Relaxed structures from a DFT study of interstitial Mg at the perfect basal screw dislocation in GaN (P63mc)

They can include metastable forms and reference structures, such as a clean host or a free molecule. Learned potentials proposed many of the starting structures, and made any amorphous part.

The defect in the perfect supercell (Ga288MgN288), relaxed in r2SCAN:
577
Lattice="16.5425 -15.5511 0 16.5425 15.5511 0 0 0 12.7345" pbc="T T T"
Ga 14.7 -12.959 -0.001
N 14.708 -11.01 0.002
N 20.218 -10.997 0
Ga 12.867 -10.37 0.001
N 12.871 -8.419 0
N 18.381 -8.409 0
Ga 9.199 -7.785 0.001
Ga 14.706 -7.773 0
Ga 20.218 -7.769 -0.001
N 9.197 -5.829 0.001
N 14.709 -5.823 0.001
N 20.218 -5.82 0
N 25.727 -5.827 -0.001
Ga 12.873 -5.187 0.001
Ga 18.381 -5.181 0
Ga 23.889 -5.185 0
N 7.351 -3.238 0.001
N 12.871 -3.235 0.001
N 18.381 -3.23 0
N 23.888 -3.233 0
Ga 9.205 -2.6 0.001
Ga 14.71 -2.594 0
Ga 20.217 -2.592 0
N 3.661 -0.682 0.025
N 31.248 -0.65 0.001
N 14.707 -0.641 0
N 20.218 -0.639 0.001
N 25.73 -0.644 0
Ga 12.872 -0.004 0
Ga 18.381 -0.001 0.001
Ga 23.891 -0.004 0
Ga 29.396 -0.003 0.001
N 12.866 1.949 0
N 23.895 1.95 0.001
N 29.411 1.947 0.001
N 7.354 1.951 -0.001
N 18.381 1.953 0.001
Ga 14.705 2.587 0
Ga 20.218 2.588 0.001
Ga 25.732 2.585 0
N 9.188 4.541 0
N 14.702 4.542 0
N 20.218 4.546 0.001
N 25.736 4.538 0.001
Ga 12.861 5.173 0
Ga 18.38 5.179 0
Ga 23.899 5.173 0.002
N 12.856 7.126 -0.001
N 18.381 7.142 0.001
N 23.901 7.129 0.004
Ga 9.186 7.772 -0.001
Ga 18.379 10.352 -0.001
N 18.403 12.358 0.041
N 15.631 -13.612 1.592
Ga 17.45 -12.933 1.592
N 11.951 -11.012 1.592
N 17.462 -10.997 1.592
Ga 15.62 -10.359 1.592
Ga 21.14 -10.356 1.592
N 10.115 -8.42 1.592
N 15.625 -8.412 1.592
N 21.136 -8.411 1.592
Ga 11.953 -7.781 1.592
Ga 17.462 -7.769 1.592
Ga 22.975 -7.773 1.592
N 6.433 -5.82 1.592
N 11.953 -5.828 1.592
N 17.463 -5.82 1.592
N 22.973 -5.823 1.592
Ga 10.119 -5.192 1.592
Ga 15.626 -5.182 1.592
Ga 21.136 -5.182 1.592
Ga 26.64 -5.19 1.592
N 4.555 -3.196 1.591
N 10.114 -3.238 1.592
N 15.626 -3.231 1.592
N 21.135 -3.231 1.592
N 26.638 -3.237 1.592
Ga 6.448 -2.591 1.592
Ga 11.956 -2.596 1.592
Ga 17.463 -2.592 1.592
Ga 22.971 -2.593 1.592
Ga 28.467 -2.6 1.592
Mg 2.75 -1.622 1.591
N 0.944 -0.68 1.592
N 6.469 -0.639 1.592
N 11.952 -0.643 1.592
N 17.463 -0.639 1.592
N 22.974 -0.641 1.592
N 28.487 -0.647 1.592
Ga 10.12 -0.004 1.592
Ga 15.626 -0.002 1.592
Ga 21.136 -0.002 1.592
Ga 26.645 -0.005 1.592
Ga 32.15 -0.005 1.592
Ga 4.707 0.083 1.592
N 10.108 1.948 1.592
N 26.653 1.947 1.592
N 4.603 1.985 1.592
N 15.624 1.952 1.592
N 21.137 1.952 1.592
Ga 6.46 2.616 1.592
Ga 11.949 2.586 1.592
Ga 17.462 2.589 1.592
Ga 22.975 2.586 1.592
Ga 28.487 2.589 1.592
N 11.943 4.538 1.592
N 17.46 4.547 1.592
N 22.976 4.541 1.592
N 6.436 4.555 1.592
Ga 10.107 5.18 1.592
Ga 15.62 5.177 1.592
Ga 21.139 5.178 1.592
Ga 26.655 5.177 1.592
N 10.102 7.132 1.592
N 15.618 7.137 1.592
N 21.139 7.141 1.592
Ga 11.939 7.765 1.592
Ga 17.456 7.766 1.592
Ga 22.982 7.766 1.592
N 11.938 9.72 1.592
N 17.446 9.744 1.592
Ga 15.567 10.292 1.592
Ga 21.144 10.35 1.591
N 15.476 12.255 1.592
Ga 17.227 12.807 1.592
N 18.403 12.357 3.143
N 18.376 -13.565 3.19
Ga 14.7 -12.959 3.185
N 14.708 -11.01 3.183
N 20.218 -10.998 3.185
Ga 12.867 -10.37 3.184
Ga 18.379 -10.354 3.186
N 12.871 -8.419 3.183
N 18.381 -8.41 3.184
N 23.891 -8.414 3.185
Ga 9.199 -7.785 3.183
Ga 14.706 -7.773 3.184
Ga 20.218 -7.769 3.185
N 9.197 -5.829 3.183
N 14.709 -5.823 3.184
N 20.218 -5.821 3.184
N 25.727 -5.827 3.185
Ga 7.364 -5.198 3.186
Ga 12.873 -5.187 3.183
Ga 18.381 -5.181 3.184
Ga 23.889 -5.185 3.184
N 7.351 -3.238 3.182
N 12.871 -3.235 3.183
N 18.381 -3.23 3.183
N 23.888 -3.233 3.184
N 29.373 -3.243 3.193
Ga 9.205 -2.6 3.183
Ga 14.71 -2.593 3.183
Ga 20.217 -2.592 3.184
Ga 25.722 -2.597 3.185
N 3.661 -0.682 3.158
N 9.201 -0.647 3.186
N 14.707 -0.641 3.184
N 20.218 -0.639 3.184
N 25.73 -0.644 3.184
N 31.248 -0.65 3.184
Ga 7.381 0.003 3.196
Ga 12.872 -0.004 3.184
Ga 18.381 -0.001 3.183
Ga 23.891 -0.004 3.184
Ga 29.396 -0.003 3.183
N 12.866 1.949 3.184
N 23.895 1.95 3.183
N 29.411 1.947 3.183
N 7.354 1.951 3.185
N 18.381 1.953 3.183
Ga 3.682 2.617 3.192
Ga 9.198 2.592 3.186
Ga 14.705 2.587 3.184
Ga 20.218 2.588 3.183
Ga 25.732 2.585 3.184
N 9.188 4.541 3.185
N 14.702 4.542 3.184
N 20.218 4.546 3.183
N 25.736 4.539 3.183
Ga 7.354 5.189 3.188
Ga 12.861 5.173 3.184
Ga 18.38 5.179 3.184
Ga 23.899 5.173 3.182
N 12.856 7.126 3.185
N 18.381 7.142 3.182
N 23.901 7.129 3.18
Ga 9.186 7.772 3.185
Ga 14.691 7.752 3.192
Ga 20.221 7.765 3.185
N 14.683 9.706 3.199
N 20.225 9.742 3.192
Ga 12.843 10.352 3.19
Ga 18.379 10.351 3.185
Ga 14.642 12.952 3.218
Ga 1.781 0.086 3.278
Ga 3.793 -2.744 3.375
N 15.621 -13.599 4.777
Ga 17.447 -12.932 4.796
N 11.951 -11.012 4.775
N 17.46 -10.995 4.779
Ga 15.619 -10.361 4.777
Ga 21.139 -10.359 4.779
N 10.115 -8.422 4.774
N 15.625 -8.413 4.775
N 21.136 -8.412 4.776
Ga 11.953 -7.781 4.775
Ga 17.462 -7.771 4.777
Ga 22.974 -7.773 4.777
N 6.458 -5.847 4.78
N 11.955 -5.828 4.775
N 17.463 -5.821 4.776
N 22.972 -5.823 4.776
Ga 10.12 -5.193 4.776
Ga 15.627 -5.183 4.775
Ga 21.135 -5.182 4.776
Ga 26.64 -5.19 4.779
N 10.117 -3.239 4.773
N 15.627 -3.232 4.774
N 21.134 -3.231 4.776
N 26.637 -3.237 4.779
Ga 6.497 -2.6 4.802
Ga 11.958 -2.597 4.774
Ga 17.463 -2.592 4.775
Ga 22.971 -2.594 4.776
Ga 28.465 -2.598 4.786
N 6.433 -0.651 4.772
N 0.9 -0.639 4.803
N 11.953 -0.644 4.777
N 17.463 -0.639 4.775
N 22.974 -0.641 4.775
N 28.487 -0.645 4.776
Ga 4.604 -0.005 4.782
Ga 10.121 -0.004 4.779
Ga 15.626 -0.003 4.775
Ga 21.136 -0.003 4.775
Ga 26.645 -0.005 4.776
Ga 32.139 0.004 4.789
N 4.591 1.939 4.769
N 10.11 1.947 4.776
N 26.653 1.947 4.775
N 15.623 1.951 4.775
N 21.138 1.952 4.774
Ga 6.437 2.593 4.777
Ga 11.95 2.586 4.777
Ga 17.462 2.587 4.775
Ga 22.976 2.586 4.775
Ga 28.488 2.588 4.776
N 6.43 4.541 4.776
N 11.944 4.538 4.777
N 17.461 4.542 4.774
N 22.978 4.541 4.775
Ga 10.107 5.179 4.777
Ga 15.622 5.174 4.777
Ga 21.14 5.174 4.775
Ga 26.655 5.176 4.775
N 10.103 7.13 4.777
N 15.623 7.13 4.778
N 21.142 7.135 4.775
Ga 22.991 7.749 4.777
Ga 11.939 7.766 4.778
Ga 17.458 7.766 4.777
N 11.935 9.719 4.781
N 17.461 9.732 4.772
Ga 21.167 10.29 4.814
Ga 15.614 10.354 4.778
N 15.624 12.314 4.768
Ga 17.454 12.961 4.78
N 4.672 -3.298 4.888
N 18.38 -13.599 6.368
Ga 14.697 -12.957 6.371
N 14.706 -11.008 6.368
N 20.219 -11.01 6.366
Ga 12.867 -10.37 6.368
Ga 18.382 -10.358 6.371
N 12.871 -8.419 6.367
N 18.381 -8.412 6.368
N 23.89 -8.419 6.368
Ga 9.201 -7.789 6.368
Ga 14.707 -7.775 6.368
Ga 20.218 -7.771 6.369
N 9.206 -5.834 6.369
N 14.71 -5.824 6.367
N 20.218 -5.822 6.368
N 25.725 -5.828 6.37
Ga 7.375 -5.203 6.374
Ga 12.874 -5.188 6.367
Ga 18.381 -5.182 6.367
Ga 23.888 -5.186 6.369
N 7.385 -3.247 6.381
N 12.874 -3.235 6.365
N 18.38 -3.23 6.367
N 23.887 -3.234 6.369
N 29.405 -3.239 6.367
Ga 3.676 -2.6 6.411
Ga 9.219 -2.599 6.373
Ga 14.711 -2.594 6.366
Ga 20.217 -2.592 6.367
Ga 25.722 -2.596 6.371
N 3.674 -0.65 6.363
N 9.194 -0.646 6.367
N 14.708 -0.641 6.367
N 20.218 -0.639 6.367
N 25.73 -0.644 6.367
N 31.237 -0.648 6.372
Ga 1.836 0.005 6.387
Ga 7.361 -0.003 6.372
Ga 12.873 -0.004 6.368
Ga 18.381 -0.003 6.367
Ga 23.891 -0.005 6.367
Ga 29.396 -0.005 6.37
N 7.35 1.946 6.367
N 12.866 1.948 6.368
N 23.895 1.948 6.366
N 29.408 1.947 6.367
N 18.38 1.951 6.367
Ga 3.676 2.594 6.369
Ga 9.193 2.589 6.368
Ga 14.705 2.586 6.368
Ga 20.218 2.585 6.367
Ga 25.733 2.584 6.367
N 9.187 4.539 6.368
N 14.702 4.54 6.368
N 20.218 4.541 6.366
N 25.738 4.537 6.367
Ga 7.351 5.182 6.368
Ga 12.864 5.176 6.368
Ga 18.378 5.172 6.367
Ga 23.9 5.169 6.369
N 12.862 7.13 6.368
N 18.376 7.129 6.367
N 23.904 7.123 6.37
Ga 20.217 7.746 6.374
Ga 9.185 7.771 6.369
Ga 14.698 7.765 6.369
N 14.7 9.722 6.368
N 20.214 9.702 6.38
Ga 12.857 10.357 6.369
Ga 18.38 10.351 6.37
N 18.385 12.312 6.36
Ga 14.695 12.95 6.371
N 15.623 -13.602 7.959
Ga 17.457 -12.953 7.959
N 11.951 -11.012 7.959
N 17.462 -11.005 7.959
Ga 15.623 -10.364 7.959
Ga 21.138 -10.366 7.959
N 10.118 -8.424 7.959
N 15.626 -8.415 7.959
N 21.135 -8.417 7.959
Ga 11.955 -7.782 7.959
Ga 17.462 -7.771 7.959
Ga 22.973 -7.777 7.959
N 6.442 -5.837 7.959
N 11.96 -5.83 7.959
N 17.463 -5.821 7.959
N 22.971 -5.826 7.959
Ga 10.127 -5.194 7.959
Ga 15.627 -5.184 7.959
Ga 21.135 -5.182 7.959
Ga 26.644 -5.19 7.959
N 4.613 -3.251 7.958
N 10.132 -3.24 7.959
N 15.626 -3.232 7.959
N 21.133 -3.231 7.959
N 26.646 -3.237 7.959
Ga 6.454 -2.604 7.959
Ga 11.966 -2.596 7.959
Ga 17.463 -2.592 7.959
Ga 22.969 -2.593 7.959
Ga 28.481 -2.6 7.959
N 6.435 -0.651 7.959
N 0.914 -0.65 7.959
N 11.952 -0.643 7.959
N 17.463 -0.64 7.959
N 22.974 -0.641 7.959
N 28.483 -0.647 7.959
Ga 4.605 0 7.959
Ga 10.117 -0.003 7.959
Ga 15.626 -0.004 7.959
Ga 21.136 -0.003 7.959
Ga 26.644 -0.006 7.959
Ga 32.157 -0.002 7.959
N 4.595 1.946 7.959
N 10.108 1.948 7.959
N 15.623 1.95 7.959
N 26.651 1.946 7.959
N 21.137 1.951 7.959
Ga 6.436 2.592 7.959
Ga 11.949 2.587 7.959
Ga 17.461 2.585 7.959
Ga 22.976 2.582 7.959
Ga 28.486 2.587 7.959
N 6.431 4.54 7.959
N 11.944 4.539 7.959
N 17.46 4.54 7.959
N 22.979 4.535 7.959
Ga 10.107 5.178 7.959
Ga 15.621 5.175 7.959
Ga 21.142 5.165 7.959
Ga 26.655 5.175 7.959
N 10.105 7.13 7.959
N 15.62 7.131 7.959
N 21.144 7.119 7.959
Ga 11.942 7.767 7.959
Ga 17.456 7.763 7.959
Ga 22.983 7.756 7.959
N 11.942 9.721 7.959
N 17.458 9.722 7.96
Ga 21.148 10.342 7.959
Ga 15.617 10.355 7.959
N 15.622 12.311 7.959
Ga 17.453 12.948 7.959
N 18.38 -13.599 9.55
Ga 14.697 -12.958 9.547
Ga 18.382 -10.358 9.548
Ga 9.201 -7.789 9.55
Ga 20.218 -7.771 9.55
N 9.206 -5.835 9.549
N 25.725 -5.828 9.549
Ga 7.375 -5.203 9.544
Ga 23.888 -5.186 9.55
N 7.385 -3.247 9.536
N 23.887 -3.234 9.55
Ga 3.676 -2.6 9.507
Ga 9.22 -2.599 9.544
Ga 25.722 -2.596 9.548
N 31.237 -0.648 9.546
Ga 1.836 0.005 9.531
Ga 7.361 -0.003 9.547
Ga 29.396 -0.005 9.548
Ga 3.676 2.594 9.549
Ga 23.9 5.169 9.55
N 23.904 7.123 9.548
Ga 20.217 7.746 9.544
Ga 9.185 7.771 9.55
Ga 14.698 7.765 9.55
N 20.214 9.702 9.538
Ga 18.38 10.351 9.549
Ga 14.695 12.95 9.547
N 14.706 -11.008 9.551
N 20.219 -11.009 9.552
Ga 12.867 -10.37 9.551
N 12.871 -8.419 9.552
N 18.381 -8.411 9.55
N 23.89 -8.419 9.551
Ga 14.707 -7.775 9.551
N 14.71 -5.824 9.552
N 20.218 -5.821 9.551
Ga 12.874 -5.188 9.552
Ga 18.381 -5.182 9.551
N 12.874 -3.235 9.553
N 18.38 -3.23 9.551
N 29.405 -3.239 9.551
Ga 14.711 -2.594 9.552
Ga 20.217 -2.592 9.551
N 3.674 -0.65 9.555
N 9.194 -0.646 9.551
N 14.708 -0.641 9.551
N 20.218 -0.639 9.552
N 25.729 -0.644 9.551
Ga 12.873 -0.004 9.55
Ga 18.381 -0.002 9.551
Ga 23.891 -0.005 9.552
N 7.35 1.946 9.551
N 12.866 1.948 9.55
N 23.895 1.948 9.552
N 29.408 1.947 9.551
N 18.38 1.951 9.551
Ga 9.193 2.588 9.55
Ga 14.705 2.586 9.55
Ga 20.218 2.585 9.552
Ga 25.733 2.584 9.551
N 9.187 4.539 9.551
N 14.702 4.54 9.551
N 20.218 4.541 9.552
N 25.738 4.537 9.552
Ga 7.351 5.182 9.55
Ga 12.864 5.176 9.55
Ga 18.378 5.172 9.551
N 12.862 7.13 9.55
N 18.376 7.129 9.552
N 14.7 9.722 9.551
Ga 12.857 10.357 9.55
N 18.385 12.313 9.558
N 4.672 -3.298 11.028
N 15.621 -13.599 11.142
Ga 17.447 -12.932 11.122
N 11.951 -11.012 11.144
N 17.46 -10.995 11.14
Ga 15.619 -10.361 11.142
Ga 21.139 -10.358 11.139
N 10.115 -8.422 11.144
N 15.625 -8.413 11.143
N 21.136 -8.412 11.142
Ga 11.953 -7.781 11.143
Ga 17.462 -7.771 11.142
Ga 22.974 -7.773 11.141
N 6.458 -5.847 11.138
N 11.955 -5.828 11.144
N 17.463 -5.821 11.143
N 22.972 -5.823 11.142
Ga 10.12 -5.193 11.143
Ga 15.627 -5.183 11.143
Ga 21.135 -5.182 11.142
Ga 26.64 -5.19 11.14
N 10.117 -3.239 11.144
N 15.626 -3.232 11.144
N 21.134 -3.231 11.143
N 26.637 -3.237 11.139
Ga 6.497 -2.6 11.116
Ga 11.958 -2.597 11.144
Ga 17.463 -2.592 11.143
Ga 22.971 -2.594 11.142
Ga 28.466 -2.598 11.132
N 6.433 -0.651 11.146
N 0.899 -0.639 11.116
N 11.953 -0.644 11.142
N 17.463 -0.639 11.143
N 22.974 -0.641 11.143
N 28.487 -0.645 11.143
Ga 4.603 -0.005 11.137
Ga 10.121 -0.004 11.139
Ga 15.626 -0.003 11.143
Ga 21.136 -0.002 11.143
Ga 26.645 -0.005 11.143
Ga 32.138 0.004 11.129
N 4.591 1.939 11.149
N 10.11 1.947 11.141
N 26.653 1.947 11.143
N 15.623 1.951 11.143
N 21.138 1.952 11.144
Ga 6.437 2.593 11.141
Ga 11.95 2.586 11.141
Ga 17.462 2.587 11.143
Ga 22.976 2.586 11.143
Ga 28.488 2.588 11.142
N 6.43 4.541 11.143
N 11.944 4.538 11.142
N 17.461 4.542 11.145
N 22.978 4.541 11.143
Ga 10.107 5.179 11.141
Ga 15.622 5.174 11.141
Ga 21.14 5.174 11.143
Ga 26.655 5.176 11.143
N 10.103 7.13 11.142
N 15.623 7.13 11.14
N 21.142 7.135 11.143
Ga 22.992 7.749 11.141
Ga 11.939 7.765 11.14
Ga 17.458 7.766 11.142
N 11.935 9.719 11.138
N 17.461 9.732 11.147
Ga 21.168 10.29 11.104
Ga 15.613 10.354 11.141
Ga 17.454 12.961 11.139
N 15.624 12.314 11.15
Ga 3.794 -2.744 12.542
Ga 1.781 0.086 12.64
N 18.376 -13.565 12.728
Ga 18.379 -10.354 12.733
N 23.891 -8.414 12.733
Ga 7.364 -5.198 12.732
N 29.373 -3.243 12.725
Ga 25.722 -2.597 12.733
N 9.201 -0.647 12.732
Ga 7.381 0.003 12.722
Ga 3.682 2.617 12.726
Ga 9.198 2.591 12.732
Ga 7.354 5.189 12.731
Ga 14.691 7.751 12.726
Ga 20.221 7.765 12.733
N 14.683 9.706 12.72
N 20.225 9.742 12.726
Ga 12.843 10.352 12.729
Ga 14.642 12.952 12.701
